Relaxed surfaces of InNbO4 (P2/c)

Miller indices refer to the conventional cell with roughly a = 4.8 Å, b = 5.8 Å, c = 5.1 Å, beta = 91.1°. A slab's termination, or an adsorbate's site, needn't be the most stable one. Unless it was free, the lattice is the bulk crystal's, which may come from another functional.

A (010) slab with NH3 added as an adsorbate (H3In8NNb8O32), relaxed in r2SCAN with the first 24 atoms held:
52
Lattice="4.7666 5.1528 0 -4.9501 5.1528 0 0 0 24.9971" pbc="T T F"
O 1.217 2.877 6.133
O -1.355 4.852 6.133
O 3.504 4.852 6.133
O 1.125 8.03 6.133
In -0.023 1.288 6.71
In -0.115 6.441 6.71
Nb -2.498 3.865 7.226
Nb 2.36 3.865 7.226
O -1.402 2.327 7.797
O -3.594 5.403 7.797
O 1.265 5.403 7.797
O -1.494 7.48 7.797
O 1.323 2.858 8.929
O -1.461 4.871 8.929
O 3.398 4.871 8.929
O 1.231 8.011 8.929
Nb -2.544 6.441 9.425
Nb 2.314 6.441 9.425
In -0.069 3.865 10.163
In -0.161 9.017 10.163
O -1.208 2.077 10.587
O -3.788 5.652 10.587
O 1.071 5.652 10.587
O -1.3 7.23 10.587
O 1.114 3.097 11.928
O -1.269 4.641 11.904
O 3.607 4.671 11.9
O 1.015 8.219 11.92
In -0.023 1.305 12.338
In -0.117 6.422 12.322
Nb -2.52 3.872 13.077
Nb 2.389 3.874 13.08
O -1.496 7.454 13.533
O -1.425 2.297 13.587
O -3.575 5.443 13.554
O 1.279 5.456 13.585
O 1.352 2.841 14.711
O -1.422 4.89 14.664
O 3.427 4.912 14.689
O 1.211 8.017 14.776
Nb -2.495 6.444 15.253
Nb 2.296 6.449 15.251
In -0.071 3.843 15.745
In -0.183 9.077 15.918
O -1.284 2.233 16.379
O 1.218 5.401 16.395
O -3.587 5.491 16.387
O -1.323 7.332 16.355
H 2.805 4.753 17.701
N 3.809 4.667 17.864
H 4.182 5.596 18.028
H -0.983 9.227 18.668

A (010) slab with NH3 added as an adsorbate (H3In8NNb8O32), relaxed in HSE06+D4 with the first 24 atoms held:
52
Lattice="4.7666 5.1528 0 -4.9501 5.1528 0 0 0 24.9971" pbc="T T F"
O 1.217 2.877 6.133
O -1.355 4.852 6.133
O 3.504 4.852 6.133
O 1.125 8.03 6.133
In -0.023 1.288 6.71
In -0.115 6.441 6.71
Nb -2.498 3.865 7.226
Nb 2.36 3.865 7.226
O -1.402 2.327 7.797
O -3.594 5.403 7.797
O 1.265 5.403 7.797
O -1.494 7.48 7.797
O 1.323 2.858 8.929
O -1.461 4.871 8.929
O 3.398 4.871 8.929
O 1.231 8.011 8.929
Nb -2.544 6.441 9.425
Nb 2.314 6.441 9.425
In -0.069 3.865 10.163
In -0.161 9.017 10.163
O -1.208 2.077 10.587
O -3.788 5.652 10.587
O 1.071 5.652 10.587
O -1.3 7.23 10.587
O 1.107 3.069 11.901
O 3.588 4.642 11.885
O -1.255 4.669 11.88
O 1.023 8.25 11.91
In -0.025 1.271 12.304
In -0.114 6.455 12.313
Nb -2.471 3.875 13.039
Nb 2.34 3.874 13.036
O -1.415 2.307 13.483
O 1.291 5.441 13.503
O -3.576 5.45 13.539
O -1.528 7.45 13.528
O -1.433 4.917 14.63
O 3.43 4.89 14.609
O 1.31 2.862 14.716
O 1.265 7.997 14.66
Nb 2.357 6.442 15.184
Nb -2.547 6.46 15.182
In -0.149 9.019 15.666
In -0.091 3.918 15.829
O -1.235 2.171 16.264
O -3.619 5.413 16.317
O 1.269 5.491 16.301
O -1.369 7.401 16.283
H -2.044 4.774 17.593
N -1.047 4.653 17.772
H -0.646 5.564 17.96
H -0.921 4.039 18.564
